Relaxed structures from a DFT study of one Ga atom on free-standing monolayer 1H-WS2 with one W vacancy

They can include metastable forms and reference structures, such as a clean host or a free molecule. Learned potentials proposed many of the starting structures, and made any amorphous part.

A slab (GaS54W26, net moment 1 μB), relaxed in r2SCAN+rVV10:
81
Lattice="14.2655 8.2362 0 -14.2655 8.2362 0 0 0 17" pbc="T T F"
S -7.907 4.564 6.936
S -4.75 4.574 6.934
S -1.591 4.624 6.923
S 1.588 4.624 6.923
S 4.748 4.575 6.935
S 7.905 4.564 6.936
S -9.465 7.3 6.92
S -6.33 7.315 6.933
S -3.172 7.333 6.933
S -0.001 7.342 6.937
S 3.17 7.333 6.933
S 6.328 7.315 6.933
S 9.464 7.3 6.921
S -7.93 10.061 6.934
S -4.767 10.059 6.933
S -1.589 10.071 6.933
S 1.586 10.071 6.934
S 4.764 10.059 6.933
S 7.928 10.061 6.934
S -3.211 12.782 6.921
S 3.21 12.782 6.919
S -3.161 1.826 6.953
S 3.159 1.826 6.951
S -0.001 1.899 6.964
S 12.619 7.285 6.959
S -0.002 12.822 6.95
S 1.647 15.52 6.955
Ga 0 0 8.502
W -4.757 2.745 8.501
W 4.754 2.745 8.5
W -1.605 2.835 8.504
W 1.603 2.834 8.503
W -9.49 5.478 8.499
W -6.329 5.488 8.499
W -3.172 5.509 8.5
W -0.001 5.516 8.501
W 3.169 5.509 8.5
W 6.326 5.487 8.499
W 9.488 5.478 8.499
W -11.01 8.207 8.497
W -7.91 8.227 8.499
W -4.756 8.236 8.499
W -1.59 8.249 8.499
W 1.588 8.249 8.5
W 4.754 8.236 8.5
W 7.908 8.227 8.5
W 11.008 8.208 8.5
W -6.35 10.971 8.499
W -3.187 10.972 8.499
W -0.001 10.981 8.499
W 3.185 10.972 8.499
W 6.348 10.971 8.5
W -1.653 13.666 8.499
W 1.652 13.666 8.497
S 3.161 1.823 10.049
S -0.001 1.905 10.047
S -12.621 7.286 10.038
S 12.618 7.286 10.042
S 0 12.823 10.047
S -3.163 1.825 10.051
S -7.908 4.564 10.062
S -4.751 4.575 10.065
S -1.592 4.627 10.081
S 1.589 4.626 10.081
S 4.748 4.575 10.065
S 7.905 4.564 10.062
S -9.466 7.3 10.077
S -6.33 7.315 10.066
S -3.172 7.334 10.066
S -0.001 7.344 10.063
S 3.17 7.334 10.067
S 6.328 7.315 10.066
S 9.464 7.3 10.078
S -7.929 10.061 10.065
S -4.767 10.059 10.065
S -1.589 10.072 10.065
S 1.587 10.072 10.065
S 4.764 10.059 10.066
S 7.927 10.061 10.066
S -3.211 12.782 10.078
S 3.209 12.783 10.077
